Relaxed surfaces of Cd2Si2SbAs3 (C2)

Miller indices refer to the conventional cell with roughly a = 12.6 Å, b = 6.0 Å, c = 6.0 Å, beta = 117.3°. A slab's termination, or an adsorbate's site, needn't be the most stable one. Unless it was free, the lattice is the bulk crystal's, which may come from another functional.

A (001) slab (18 As, 12 Cd, 6 Sb and 12 Si atoms), relaxed in r2SCAN+rVV10 with the first 22 atoms held:
48
Lattice="5.9722 0 0 0 12.5768 0 0 0 30.4426" pbc="T T F"
Cd -0.001 0.783 11.847
Cd 2.986 7.071 11.847
Sb 4.196 2.796 12.544
Sb 1.21 9.085 12.544
Cd -0.001 4.809 13.241
Cd 2.986 11.098 13.241
As 1.385 0.463 14.103
As 4.371 6.752 14.103
Si 2.834 2.261 14.635
Si 5.82 8.549 14.635
As 1.608 4.194 15.221
As 4.594 10.483 15.221
Si 2.834 6.128 15.807
Si 5.82 12.416 15.807
As 4.371 1.637 16.34
As 1.385 7.925 16.34
Cd -0.001 3.579 17.201
Cd 2.986 9.867 17.201
Sb 4.196 5.592 17.898
Sb 1.21 11.881 17.898
Cd 2.986 1.317 18.596
Cd -0.001 7.606 18.596
Sb 4.941 11.843 7.413
Cd 5.571 1.862 8.385
As 4.358 4.211 8.516
Cd 2.001 7.515 8.514
As 1.077 10.426 8.641
Si 2.989 11.998 9.223
Si 0.021 5.893 9.255
As 1.797 1.434 9.792
As 4.491 7.711 9.77
Si 2.975 3.448 10.369
Si 5.699 9.656 10.492
As 1.398 5.095 11.05
As 4.306 11.425 11.087
As 1.32 3.252 19.356
As 4.384 9.582 19.393
Si 2.713 5.02 19.95
Si 5.961 11.229 20.073
As 4.783 0.666 20.65
As 1.505 6.966 20.673
Si 0.003 2.679 21.219
Si 3.007 8.784 21.188
As 4.063 4.251 21.801
Cd 4.987 7.162 21.928
As 1.372 10.466 21.927
Cd 2.585 0.238 22.058
Sb 1.955 2.834 23.03

A (001) slab (9 As, 6 Cd, 3 Sb and 6 Si atoms), relaxed in r2SCAN+rVV10 with the first 10 atoms held:
24
Lattice="5.9722 0 0 2.9861 6.2884 0 0 0 29.7454" pbc="T T F"
Cd 5.972 0.783 11.847
Sb 4.196 2.796 12.544
Cd 5.972 4.809 13.241
As 1.385 0.463 14.103
Si 2.834 2.261 14.635
As 7.58 4.194 15.221
Si 8.806 6.128 15.807
As 4.371 1.637 16.34
Cd 5.972 3.579 17.201
Sb 4.196 5.592 17.898
Sb 7.8 5.564 7.324
Cd 5.472 1.84 8.27
As 4.122 4.183 8.621
Si 5.956 5.738 9.192
As 1.669 1.424 9.77
Si 2.798 3.39 10.473
As 7.294 5.125 11.046
Cd 2.961 1.382 18.609
As 7.271 3.264 19.461
Si 2.82 4.979 19.992
As 4.737 0.784 20.505
Si 5.991 2.643 21.439
Cd 5.712 6.106 21.715
As 4.089 4.168 21.859

A (11-1) slab (9 As, 6 Cd, 3 Sb and 6 Si atoms), relaxed in r2SCAN+rVV10 with the first 8 atoms held:
24
Lattice="6.9614 0 0 -1.8737 6.8021 0 0 0 25.3285" pbc="T T F"
As 5.484 2.468 11.436
Si 0.768 3.219 11.532
Cd 3.305 6.638 11.735
As 0.864 5.582 11.784
Sb 1.836 2.19 13.609
Si -0.139 6.446 13.75
Cd 4.416 3.196 13.762
As 4.55 5.813 13.892
As 0.871 6.018 6.885
As 4.976 2.316 7.422
Cd 0.432 3.556 7.775
Si 2.769 6.8 7.803
Sb 4.445 5.703 9.343
Cd 0.133 6.66 9.425
Si 4.256 3.148 9.501
As 1.981 2.494 9.645
As 1.115 5.764 15.629
Si 3.352 6.563 15.812
As 5.376 2.145 16.031
Cd 0.941 3.134 16.126
Cd 1.54 0.002 17.548
Si 3.815 3.11 17.459
Sb 4.109 5.602 18.077
As 1.97 2.39 18.511

A (30-1) slab (18 As, 12 Cd, 6 Sb and 12 Si atoms), relaxed in r2SCAN+rVV10:
48
Lattice="5.9722 0 0 0 16.5997 0 0 0 24.8497" pbc="T T F"
As 4.364 12.622 6.93
Sb 4.101 16.533 6.981
As 4.853 8.344 7.117
As 4.435 3.768 7.489
Cd 3.43 6.256 7.693
Cd 3.298 10.334 7.784
Si 3.277 14.318 7.914
Si 3.083 1.994 8.119
Cd 5.807 12.202 9.175
As 1.143 1.972 9.283
Sb 1.164 6.082 9.29
Si 5.676 8.212 9.275
Cd 5.806 16.245 9.252
Si 5.77 3.947 9.42
As 1.294 9.993 9.516
As 1.54 14.259 9.477
Cd 2.955 1.734 11.292
As 4.314 8.152 11.252
As 4.505 3.858 11.409
Si 2.742 9.94 11.415
Sb 4.142 12.098 11.445
Cd 2.861 5.926 11.479
Si 2.723 14.234 11.523
As 4.271 16.033 11.455
Si 5.709 16.076 13.327
Sb 1.156 1.613 13.405
Si 5.728 3.771 13.435
Cd 5.847 7.785 13.371
As 1.519 9.853 13.441
As 1.285 14.277 13.395
As 1.328 5.559 13.597
Cd 5.941 11.977 13.558
As 4.28 3.717 15.333
Si 2.783 9.764 15.43
As 4.526 16.052 15.373
Si 2.69 5.499 15.575
Sb 4.15 7.628 15.56
As 4.129 11.739 15.567
Cd 2.82 14.066 15.597
Cd 2.82 1.508 15.674
Si 0.097 11.717 16.731
Si 0.291 15.992 16.936
Cd 0.312 3.377 17.066
Cd 0.444 7.455 17.157
As 1.449 9.943 17.36
As 1.867 5.367 17.733
As 1.378 1.088 17.92
Sb 1.115 13.777 17.869

A (101) slab (15 As, 10 Cd, 5 Sb and 10 Si atoms), relaxed in r2SCAN+rVV10:
40
Lattice="5.9722 0 0 0 16.2786 0 0 0 22.9952" pbc="T T F"
As 4.326 0.048 6.933
Sb 3.938 4.473 6.913
As 4.631 12.555 7.173
As 4.31 8.88 7.449
Cd 5.521 2.314 7.67
Cd 5.573 6.525 7.776
Si 5.444 14.633 7.866
Si 5.611 10.685 8.118
Cd 3.201 0.613 9.346
Si 3.024 4.58 9.286
As 1.719 6.591 9.342
As 1.534 2.705 9.417
Si 2.922 8.613 9.35
As 1.551 10.57 9.381
Cd 3.187 12.654 9.467
Sb 1.369 14.751 9.531
As 4.479 4.495 11.224
Si 0.048 2.671 11.281
Cd 0.083 6.624 11.393
As 4.756 0.664 11.498
Sb 4.293 8.803 11.498
Cd 0.083 10.982 11.602
Si 0.048 14.936 11.714
As 4.479 13.112 11.771
Sb 1.369 2.856 13.464
Cd 3.187 4.952 13.529
Cd 3.201 0.715 13.65
As 1.551 7.036 13.615
Si 2.922 8.993 13.645
As 1.534 14.902 13.579
As 1.719 11.016 13.654
Si 3.024 13.026 13.709
Si 5.611 6.921 14.878
Si 5.444 2.974 15.129
Cd 5.573 11.081 15.219
Cd 5.521 15.293 15.326
As 4.31 8.727 15.546
As 4.631 5.052 15.822
As 4.326 1.28 16.062
Sb 3.938 13.133 16.082

A (210) slab (18 As, 12 Cd, 6 Sb and 12 Si atoms), relaxed in r2SCAN+rVV10 with the first 16 atoms held:
48
Lattice="6.0404 0 0 0.2184 16.3386 0 0 0 24.8392" pbc="T T F"
Sb 0.218 8.905 11.265
Si 1.742 14.903 11.319
As 5.957 4.691 11.383
Cd 1.768 6.609 11.408
Si 1.824 10.885 11.39
As 0.52 12.863 11.386
As 0.109 0.445 11.537
Cd 1.579 2.618 11.508
Sb 3.348 14.891 13.302
Si 4.735 0.532 13.428
As 3.431 2.511 13.424
Si 4.653 4.551 13.356
As 3.046 10.677 13.42
Cd 4.898 12.596 13.445
Cd 4.709 8.604 13.545
As 3.239 6.431 13.574
Sb 6.082 13.417 6.729
As 0.215 0.91 7.113
As 5.687 8.991 7.096
As 5.991 4.741 7.376
Cd 1.25 7.06 7.822
Cd 1.171 11.029 7.753
Si 1.327 15.225 7.81
Si 1.163 2.86 7.954
Si 4.711 8.913 9.195
Cd 4.698 0.509 9.319
Sb 3.252 2.882 9.258
As 3.409 6.908 9.338
Cd 4.869 12.874 9.27
Si 4.735 4.976 9.358
As 3.053 14.958 9.361
As 3.23 10.795 9.453
As 5.986 0.424 15.428
Sb 0.208 4.551 15.41
Si 1.753 10.485 15.414
As 0.509 8.493 15.463
Cd 1.897 2.33 15.604
Si 1.875 6.528 15.557
As 0.424 12.469 15.577
Cd 1.808 14.701 15.629
Si 4.551 12.634 16.795
Si 4.217 0.302 16.949
Cd 4.487 8.261 17.061
Cd 4.067 4.232 17.176
Sb 3.127 10.698 17.592
As 2.756 6.424 17.694
As 3.613 14.571 17.658
As 3.074 1.91 17.996

A (201) slab (24 As, 16 Cd, 8 Sb and 16 Si atoms), relaxed in r2SCAN+rVV10 with the first 26 atoms held:
64
Lattice="10.9596 0 0 -3.2544 11.4925 0 0 0 27.1517" pbc="T T F"
As 2.511 5.479 11.314
As 0.884 11.225 11.314
Cd 0.917 3.364 11.558
Cd -0.71 9.11 11.558
Sb 9.383 4.503 11.979
Sb 7.756 10.25 11.979
Cd 7.857 2.226 12.401
Cd 6.23 7.972 12.401
As 5.391 3.191 12.645
As 3.763 8.937 12.645
Si 4.035 1.301 13.099
Si 2.408 7.047 13.099
As 1.812 1.945 13.576
As 0.185 7.692 13.576
Si 0.257 0.231 14.053
Si -1.37 5.977 14.053
As 9.072 1.13 14.507
As 7.445 6.876 14.507
Cd 5.85 4.761 14.751
Cd 4.223 10.507 14.751
Sb 4.984 0.154 15.172
Sb 3.357 5.9 15.172
Cd 1.831 3.623 15.594
Cd 0.204 9.369 15.594
As -0.636 4.588 15.838
As -2.263 10.334 15.838
As 0.373 10.278 7.521
As 7.255 10.12 7.915
As 8.671 4.155 8.165
Sb 4.302 3.523 8.415
Si -1.529 9.273 8.367
Si -0.058 3.858 8.743
Cd 5.412 8.347 8.676
Sb 2.425 8.798 8.67
Cd 6.8 2.42 8.892
Cd 3.344 1.018 9.105
Cd 1.259 6.185 9.098
As 0.673 1.75 9.362
As -1.099 7.392 9.568
Si 8.31 5.659 9.934
Si 6.867 11.453 9.88
As 7.816 0.464 10.321
As 6.089 6.341 10.352
Si 4.602 4.493 10.764
Si 2.964 10.226 10.826
Si 7.48 8.403 16.322
Si 9.02 2.638 16.384
As 6.746 3.343 16.8
As 5.259 9.143 16.823
Si 3.692 7.446 17.202
Si 5.091 1.648 17.279
As 1.468 8.121 17.566
As 2.868 2.379 17.801
Cd 0.118 5.855 18.027
Cd 0.93 0.335 18.068
Si 2.445 4.559 18.428
Cd 6.584 5.46 18.391
Sb 8.729 7.475 18.449
Cd 4.752 11.28 18.36
Sb 9.74 1.944 18.741
Si 0.814 9.95 18.752
As 4.126 6.069 19.068
As 5.503 0.267 19.193
As -1.319 9.792 19.624

A (10-1) slab (12 As, 8 Cd, 4 Sb and 8 Si atoms), relaxed in r2SCAN+rVV10 with the first 16 atoms held:
32
Lattice="5.9722 0 0 0 11.1502 0 0 0 27.8997" pbc="T T F"
As 1.385 2.795 11.404
Sb 4.196 0 11.651
As 4.594 5.575 11.651
As 1.385 8.355 11.898
Cd 2.986 4.085 13.092
Si 5.82 6.989 13.093
Cd -0.001 1.431 13.229
Si 2.834 9.677 13.228
As 4.371 8.311 14.424
Sb 1.21 5.516 14.67
As 1.608 11.091 14.67
As 4.371 2.721 14.917
Si 2.834 1.355 16.113
Cd -0.001 9.601 16.112
Si 5.82 4.042 16.248
Cd 2.986 6.947 16.249
Cd 0.109 1.665 8.208
As 2.11 0.157 8.423
As 4.31 3.352 8.852
Si 2.963 1.662 10.057
Si 0.097 4.416 10.221
Cd 0.514 10.294 10.283
Cd 2.169 6.092 10.484
As 1.166 2.446 17.446
As 4.667 5.384 17.748
Sb 4.302 0.033 17.883
As 1.169 8.24 17.895
Si 3.14 9.048 18.654
Cd 2.539 4.202 18.765
Si 5.965 6.707 19.246
As 4.027 7.779 20.424
Sb 1.979 5.983 20.843

A (40-1) slab (24 As, 16 Cd, 8 Sb and 16 Si atoms), relaxed in r2SCAN+rVV10 with the first 26 atoms held:
64
Lattice="5.9722 0 0 0 21.462 0 0 0 26.9303" pbc="T T F"
As 1.385 9.432 11.238
As 4.371 20.163 11.238
Cd 2.986 0.973 11.411
Cd -0.001 11.704 11.411
As 4.594 2.989 11.896
As 1.608 13.72 11.896
Cd 2.986 5.004 12.382
Cd -0.001 15.735 12.382
As 4.371 7.276 12.555
As 1.385 18.007 12.555
Si 2.834 9.018 13.067
Si 5.82 19.749 13.067
Sb 1.21 0.408 13.465
Sb 4.196 11.139 13.465
Si 5.82 2.529 13.864
Si 2.834 13.26 13.864
As 1.385 4.271 14.376
As 4.371 15.002 14.376
Cd -0.001 6.542 14.548
Cd 2.986 17.273 14.548
As 1.608 8.558 15.034
As 4.594 19.289 15.034
Cd -0.001 10.574 15.519
Cd 2.986 21.305 15.519
As 4.371 2.115 15.692
As 1.385 12.846 15.692
Sb 3.551 20.757 7.324
As 4.435 3.451 8.017
As 1.521 14.367 8.028
Si 3.068 1.584 8.434
As 4.948 8.11 8.501
Si 0.481 12.305 8.571
Cd 0.534 16.704 8.598
Cd 3.515 5.925 8.69
As 1.862 19.096 8.66
Cd 5.772 20.629 9.065
Cd 3.251 9.833 9.426
As 4.279 12.334 9.353
As 1.09 1.496 9.515
Si 5.811 3.445 9.939
Si 2.889 14.195 9.912
Sb 1.235 5.563 10.259
Sb 4.252 16.37 10.264
Si 5.773 7.69 10.644
Si 2.828 18.481 10.737
Si 5.814 14.528 16.194
Si 2.786 3.857 16.286
Sb 4.221 5.984 16.671
Sb 1.265 16.638 16.666
Si 2.824 8.102 16.991
Si 5.875 18.814 17.018
As 4.076 10.051 17.416
Cd 0.265 1.714 17.505
As 1.293 20.675 17.577
Cd 2.786 12.38 17.865
Cd 0.529 5.622 18.241
As 4.848 13.912 18.27
Cd 3.52 16.305 18.332
As 1.962 3.437 18.429
Si 3.467 20.704 18.359
Si 0.082 9.962 18.496
As 1.449 8.096 18.914
As 4.507 18.642 18.903
Sb 0.565 12.252 19.607
